Relaxed structures: Im-3m Ta(110) on Pnma Ni2Si(100)

10 cells of Ta(110) on 3 of Ni2Si(100), with [1-1-2] along [011]; the film is strained by +3.2% and −2.0% in the plane and −0.4% along its normal. The learned potential PET-MAD placed the film on the substrate, for up to three pairs of terminations. DFT then relaxed up to 6 Å on each side of the interface, with the rest of the substrate held and the rest of the film rigid, and the same atoms of each slab alone.

The interface (Ni60Si30Ta50), relaxed in r2SCAN+rVV10:
140
Lattice="3.698 6.9961 0 -7.396 6.9961 0 0 0 35.84" pbc="T T F"
Ni -2.773 4.843 6.785
Ni 0.925 4.842 6.785
Ni -2.773 11.839 6.785
Si -2.771 2.627 7.438
Si 0.927 2.627 7.438
Ni -6.47 7.342 7.404
Ni -2.772 7.342 7.404
Ni 0.927 7.342 7.404
Si -2.771 9.623 7.438
Si -4.62 6.073 7.49
Si -0.922 6.073 7.49
Si 2.776 6.073 7.49
Ni -0.923 3.864 8.095
Ni -4.621 10.86 8.095
Ni -0.923 10.86 8.095
Ni -0.923 1.465 8.562
Ni -4.621 8.461 8.562
Ni -0.923 8.461 8.562
Ni -2.771 5.466 9.087
Ni 0.927 5.466 9.087
Ni -2.771 12.462 9.087
Ni -2.773 3.023 9.729
Ni 0.925 3.023 9.729
Ni -2.773 10.019 9.729
Si -6.469 7.728 9.766
Si -2.771 7.728 9.766
Si 0.927 7.728 9.766
Si -0.923 4.254 10.328
Si -4.621 11.25 10.328
Si -0.923 11.25 10.328
Ni -4.621 6.543 10.414
Ni -0.923 6.543 10.414
Ni 2.775 6.543 10.414
Ni -0.926 1.973 11.059
Ni -4.624 8.969 11.059
Ni -0.926 8.969 11.059
Ni -2.774 4.97 11.501
Ni 0.924 4.97 11.501
Ni -2.774 11.966 11.501
Ni -6.471 7.415 12.08
Ni -2.774 7.415 12.08
Ni 0.924 7.415 12.08
Si -2.773 2.7 12.267
Si 0.924 2.699 12.267
Si -2.773 9.696 12.267
Si -4.622 6.198 12.67
Si -0.924 6.198 12.67
Si 2.773 6.198 12.67
Ni -0.925 3.917 12.857
Ni -4.622 10.913 12.857
Ni -0.924 10.913 12.857
Ni -0.868 1.429 13.514
Ni -4.625 8.378 13.545
Ni -0.99 8.419 13.481
Ni 0.928 5.543 13.966
Ni -2.825 5.613 13.962
Ni -2.743 12.644 13.986
Ni -2.769 3.101 14.538
Ni 0.97 3.077 14.457
Ni -2.796 10.12 14.46
Si 0.898 7.808 14.585
Si -2.825 7.845 14.917
Si -6.413 7.841 14.972
Si -0.917 4.291 15.113
Si -0.939 11.336 15.137
Si -4.619 11.336 15.161
Ni -0.986 6.548 15.312
Ni 2.782 6.608 15.322
Ni -4.62 6.587 15.573
Ni -1.036 9.082 15.833
Ni -0.742 2.122 15.929
Ni -4.599 9.183 15.94
Ni -2.714 4.967 16.411
Ni 0.845 4.695 16.48
Ni -2.748 11.854 16.472
Ni 0.802 7.249 16.718
Si 0.953 9.565 16.961
Ni -2.679 7.307 17.194
Ni -6.574 7.265 17.253
Si 2.519 6.062 17.511
Si -2.712 9.627 17.614
Ni -0.763 10.825 17.613
Si 0.895 2.577 17.664
Si -0.822 6.049 17.734
Si -4.64 6.037 17.809
Ni -4.6 10.895 17.822
Ni -1.083 3.756 17.866
Ni -0.682 8.456 18.147
Ni -1.292 1.232 18.167
Ni -4.586 8.362 18.195
Ta -2.538 5.539 19.709
Ta -2.786 2.844 19.844
Ta 0.362 4.418 19.81
Ta 0.679 7.099 19.892
Ta -1.774 11.168 19.854
Ta -4.124 12.83 19.936
Ta -2.158 8.286 20.049
Ta -0.001 1.664 20.099
Ta -4.541 9.948 20.095
Ta -5.04 7.007 20.195
Ta -1.266 3.602 22.185
Ta -3.856 4.933 22.182
Ta 1.69 5.022 22.22
Ta -0.921 6.371 22.178
Ta -0.519 9.142 22.241
Ta -6.497 6.38 22.341
Ta -3.496 7.765 22.342
Ta 2.054 7.813 22.275
Ta -6.061 9.21 22.341
Ta -3.067 10.566 22.318
Ta -0.166 1.486 24.571
Ta -2.754 2.885 24.571
Ta 0.204 4.285 24.571
Ta -2.385 5.684 24.571
Ta -4.973 7.083 24.571
Ta 0.574 7.083 24.571
Ta -2.015 8.482 24.571
Ta -4.603 9.882 24.571
Ta -1.645 11.281 24.571
Ta -4.233 12.68 24.571
Ta -1.276 3.585 26.925
Ta -3.865 4.985 26.925
Ta 1.682 4.985 26.925
Ta -6.453 6.384 26.925
Ta -0.906 6.384 26.925
Ta -3.495 7.783 26.925
Ta 2.052 7.783 26.925
Ta -6.084 9.182 26.925
Ta -0.537 9.182 26.925
Ta -3.125 10.582 26.925
Ta -0.169 1.484 29.122
Ta -2.757 2.883 29.122
Ta 0.201 4.282 29.122
Ta -2.388 5.681 29.122
Ta -4.976 7.081 29.122
Ta 0.571 7.081 29.122
Ta -2.018 8.48 29.122
Ta -4.606 9.879 29.122
Ta -1.648 11.278 29.122
Ta -4.237 12.678 29.122

The strained slab of Im-3m Ta(110) alone (Ta50), relaxed in r2SCAN+rVV10:
50
Lattice="3.698 6.9961 0 -7.396 6.9961 0 0 0 22.4" pbc="T T F"
Ta -0.268 1.453 6.679
Ta -2.855 2.852 6.678
Ta 0.104 4.251 6.679
Ta -2.484 5.65 6.679
Ta -5.073 7.05 6.679
Ta 0.474 7.05 6.679
Ta -2.116 8.449 6.679
Ta -4.704 9.849 6.678
Ta -1.745 11.247 6.679
Ta -4.333 12.646 6.679
Ta -1.376 3.552 8.893
Ta -3.964 4.951 8.893
Ta 1.583 4.951 8.893
Ta -6.553 6.35 8.893
Ta -1.006 6.35 8.893
Ta -3.594 7.749 8.894
Ta 1.953 7.749 8.894
Ta -6.183 9.149 8.893
Ta -0.636 9.149 8.893
Ta -3.224 10.548 8.893
Ta -0.266 1.453 11.202
Ta -2.855 2.852 11.202
Ta 0.104 4.251 11.202
Ta -2.485 5.651 11.202
Ta -5.074 7.05 11.202
Ta 0.473 7.05 11.202
Ta -2.115 8.449 11.202
Ta -4.704 9.848 11.202
Ta -1.745 11.248 11.202
Ta -4.334 12.647 11.202
Ta -1.377 3.552 13.555
Ta -3.965 4.951 13.555
Ta 1.582 4.951 13.555
Ta -6.554 6.351 13.555
Ta -1.007 6.35 13.555
Ta -3.595 7.75 13.555
Ta 1.952 7.75 13.555
Ta -6.184 9.149 13.555
Ta -0.637 9.149 13.555
Ta -3.226 10.548 13.555
Ta -0.269 1.45 15.753
Ta -2.858 2.85 15.753
Ta 0.1 4.249 15.753
Ta -2.488 5.648 15.753
Ta -5.077 7.047 15.753
Ta 0.47 7.047 15.753
Ta -2.118 8.447 15.753
Ta -4.707 9.846 15.753
Ta -1.749 11.245 15.753
Ta -4.337 12.644 15.753

The interface (Ni60Si30Ta50), relaxed in r2SCAN+rVV10:
140
Lattice="3.698 6.9961 0 -7.396 6.9961 0 0 0 35.84" pbc="T T F"
Ni -6.472 7.453 6.907
Ni -2.774 7.453 6.907
Ni 0.924 7.453 6.907
Si -2.773 2.733 6.992
Si 0.924 2.733 6.992
Si -2.773 9.729 6.992
Si -4.623 6.284 7.372
Si -0.925 6.284 7.372
Si 2.773 6.284 7.372
Ni -0.925 3.982 7.501
Ni -4.623 10.978 7.501
Ni -0.925 10.978 7.501
Ni -0.925 1.614 8.063
Ni -4.623 8.61 8.063
Ni -0.925 8.61 8.063
Ni -2.773 5.438 8.464
Ni 0.925 5.438 8.464
Ni -2.773 12.434 8.464
Si -6.47 7.743 9.225
Si -2.772 7.743 9.225
Si 0.926 7.743 9.225
Ni -2.773 3.05 9.263
Ni 0.925 3.05 9.263
Ni -2.773 10.046 9.263
Si -0.923 4.261 9.771
Ni -4.622 6.555 9.85
Ni -0.924 6.555 9.85
Ni 2.774 6.555 9.85
Si -4.621 11.257 9.771
Si -0.923 11.257 9.771
Ni -0.925 1.965 10.557
Ni -4.623 8.961 10.557
Ni -0.925 8.961 10.557
Ni -2.774 4.97 10.962
Ni 0.924 4.97 10.962
Ni -2.774 11.966 10.962
Ni -6.472 7.411 11.534
Ni -2.774 7.411 11.534
Ni 0.924 7.411 11.534
Si -2.773 2.7 11.74
Si 0.924 2.699 11.74
Si -2.773 9.696 11.74
Si -4.622 6.198 12.144
Si -0.924 6.198 12.144
Si 2.773 6.198 12.144
Ni -0.925 3.917 12.33
Ni -4.622 10.913 12.33
Ni -0.924 10.913 12.33
Ni -0.932 1.384 13.03
Ni -4.655 8.412 12.995
Ni -0.875 8.423 13
Ni -2.806 5.563 13.385
Ni 0.967 5.653 13.397
Ni -2.779 12.622 13.429
Ni -2.766 3.059 13.964
Ni 0.935 3.113 13.997
Ni -2.744 10.084 13.951
Si -2.788 7.817 14.197
Si -6.474 7.836 14.34
Si 0.963 7.821 14.458
Si -0.941 4.276 14.627
Si -0.895 11.25 14.628
Si -4.6 11.338 14.596
Ni -0.948 6.587 14.715
Ni -4.627 6.556 14.896
Ni 2.826 6.574 15.058
Ni -4.543 9.13 15.389
Ni -0.932 2.072 15.456
Ni -0.906 9.06 15.477
Ni 0.93 5.074 15.749
Ni -2.798 4.973 15.778
Ni -2.726 11.862 15.8
Ni -2.826 7.449 16.417
Si 1.017 2.832 16.631
Ni -6.367 7.365 16.555
Ni 1.025 7.593 16.764
Si -0.868 6.351 16.929
Si -2.775 9.753 16.933
Ni -0.903 3.986 17.041
Ni -0.816 10.906 17.337
Ni -4.65 11.053 17.31
Si -4.538 6.279 17.398
Si 2.831 6.394 17.505
Si -2.666 2.706 17.662
Ni -4.644 8.597 17.783
Ni -0.47 1.709 17.884
Ni -1.135 8.43 17.877
Ni 0.767 5.351 18.105
Ni -2.516 5.468 18.087
Ni -2.706 12.201 18.126
Ta -6.415 6.98 19.722
Ta -3.382 7.671 19.741
Ta -5.967 9.644 19.677
Ta -2.942 10.363 19.671
Ta -1.251 3.737 19.779
Ta -0.73 6.47 19.84
Ta 2 7.976 19.826
Ta -4 5.072 19.91
Ta 2.187 5.183 19.967
Ta -0.411 9.28 19.995
Ta -0.038 1.726 22.096
Ta 0.334 4.462 22.111
Ta -2.322 5.827 22.141
Ta -4.884 7.249 22.127
Ta -4.485 10.052 22.113
Ta -2.657 3.063 22.17
Ta 0.704 7.239 22.16
Ta -1.955 8.568 22.164
Ta -1.603 11.387 22.162
Ta -4.06 12.932 22.215
Ta -1.175 3.753 24.451
Ta -3.764 5.152 24.451
Ta 1.783 5.152 24.451
Ta -6.352 6.552 24.451
Ta -0.805 6.552 24.451
Ta -3.394 7.951 24.451
Ta 2.153 7.951 24.451
Ta -0.436 9.35 24.451
Ta -5.982 9.35 24.451
Ta -3.024 10.749 24.451
Ta -0.067 1.655 26.805
Ta -2.655 3.054 26.805
Ta 0.303 4.453 26.805
Ta -2.286 5.852 26.805
Ta -4.874 7.252 26.805
Ta 0.673 7.251 26.805
Ta -1.916 8.651 26.805
Ta -4.505 10.05 26.805
Ta -1.546 11.449 26.805
Ta -4.135 12.848 26.805
Ta -1.178 3.751 29.003
Ta -3.767 5.15 29.003
Ta 1.78 5.15 29.003
Ta -6.356 6.549 29.003
Ta -0.809 6.549 29.003
Ta -3.397 7.948 29.003
Ta 2.15 7.948 29.003
Ta -5.986 9.348 29.003
Ta -0.439 9.348 29.003
Ta -3.027 10.747 29.003

The interface (Ni60Si30Ta50), relaxed in r2SCAN+rVV10:
140
Lattice="3.698 6.9961 0 -7.396 6.9961 0 0 0 35.84" pbc="T T F"
Ni -0.922 1.722 6.804
Ni -4.62 8.718 6.804
Ni -0.922 8.718 6.804
Ni -2.772 4.984 7.089
Ni 0.926 4.984 7.089
Ni -2.772 11.98 7.089
Si -2.772 2.739 7.64
Si 0.926 2.739 7.64
Si -2.772 9.735 7.64
Si -4.62 6.193 7.734
Si -0.922 6.193 7.734
Si 2.776 6.193 7.734
Ni -6.47 7.433 7.853
Ni -2.772 7.432 7.853
Ni 0.926 7.432 7.853
Ni -0.922 3.917 8.344
Ni -4.62 10.914 8.344
Ni -0.922 10.914 8.344
Ni -0.923 1.501 9.121
Ni -4.621 8.497 9.121
Ni -0.923 8.497 9.121
Ni -2.771 5.511 9.445
Ni 0.927 5.511 9.445
Ni -2.771 12.507 9.445
Ni -2.772 3.04 10.006
Ni 0.925 3.04 10.006
Ni -2.773 10.037 10.006
Si -6.47 7.736 10.232
Si -2.772 7.736 10.232
Si 0.926 7.736 10.232
Si -0.923 4.264 10.613
Si -4.621 11.26 10.613
Si -0.923 11.26 10.613
Ni -4.621 6.542 10.866
Ni -0.923 6.542 10.866
Ni 2.775 6.542 10.866
Ni -0.926 2.028 11.489
Ni -4.624 9.024 11.489
Ni -0.926 9.024 11.489
Ni -2.773 4.943 11.875
Ni 0.925 4.943 11.875
Ni -2.774 11.939 11.875
Ni -6.471 7.415 12.505
Ni -2.774 7.415 12.505
Ni 0.924 7.415 12.505
Si -2.773 2.7 12.691
Si 0.924 2.699 12.691
Si -2.773 9.696 12.691
Si -4.622 6.2 13.105
Si -0.938 6.171 13.102
Si 2.789 6.185 13.106
Ni -0.945 3.892 13.312
Ni -4.613 10.889 13.269
Ni -0.927 10.905 13.313
Ni -0.866 1.428 13.938
Ni -1.002 8.433 13.907
Ni -4.601 8.413 13.969
Ni 0.957 5.418 14.277
Ni -2.822 5.48 14.313
Ni -2.749 12.537 14.34
Si 0.915 7.703 14.871
Ni 0.929 3.009 14.956
Ni -2.767 10.053 14.981
Ni -2.829 2.977 15.084
Si -6.453 7.766 15.303
Si -2.781 7.759 15.336
Ni -0.92 6.466 15.51
Si -4.617 11.264 15.518
Si -0.997 4.14 15.586
Si -0.914 11.27 15.592
Ni 2.772 6.484 15.662
Ni -4.625 6.605 15.76
Ni -1.048 8.852 16.424
Ni -0.809 1.881 16.484
Ni -4.621 9.192 16.502
Ni 0.74 4.888 16.728
Ni -2.717 5.272 16.749
Ni -2.656 12.092 16.84
Ni 0.822 7.215 17.004
Ni -6.203 7.558 17.694
Ni -3.05 7.65 17.721
Si 0.957 2.864 17.809
Si 1.009 9.151 17.838
Si -2.763 9.958 17.764
Si -0.974 6.362 17.915
Si 2.764 6.861 17.907
Ni -0.567 10.712 17.887
Ni -4.655 11.438 17.906
Ni -1.215 3.857 18.001
Si -4.527 5.956 17.975
Ta -0.168 1.71 19.877
Ta 0.315 4.507 19.892
Ta -2.478 5.819 19.868
Ta 0.713 7.267 19.862
Ta -1.884 8.565 19.869
Ta -4.535 9.95 19.907
Ta -1.711 11.437 19.989
Ta -4.983 7.287 20.085
Ta -4.193 12.807 20.124
Ta -2.76 3.102 20.161
Ta -0.876 6.539 22.212
Ta 2.088 7.963 22.241
Ta -6.06 9.333 22.248
Ta -1.207 3.774 22.296
Ta -3.846 5.143 22.264
Ta 1.679 5.132 22.281
Ta -6.429 6.549 22.318
Ta -3.444 7.941 22.272
Ta -0.548 9.314 22.28
Ta -3.109 10.726 22.28
Ta -0.149 1.643 24.572
Ta -2.738 3.042 24.572
Ta 0.22 4.441 24.572
Ta -2.368 5.84 24.572
Ta -4.957 7.24 24.572
Ta 0.59 7.24 24.572
Ta -1.998 8.639 24.572
Ta -4.587 10.038 24.572
Ta -1.629 11.437 24.572
Ta -4.217 12.837 24.572
Ta -1.26 3.742 26.925
Ta -3.849 5.141 26.925
Ta 1.698 5.141 26.925
Ta -6.437 6.54 26.925
Ta -0.89 6.54 26.925
Ta -3.479 7.94 26.925
Ta 2.068 7.94 26.925
Ta -6.067 9.339 26.925
Ta -0.52 9.339 26.925
Ta -3.109 10.738 26.925
Ta -0.153 1.64 29.123
Ta -2.741 3.04 29.123
Ta 0.217 4.439 29.123
Ta -2.372 5.838 29.123
Ta -4.96 7.237 29.123
Ta 0.587 7.237 29.123
Ta -2.002 8.636 29.123
Ta -4.59 10.036 29.123
Ta -1.632 11.435 29.123
Ta -4.221 12.834 29.123
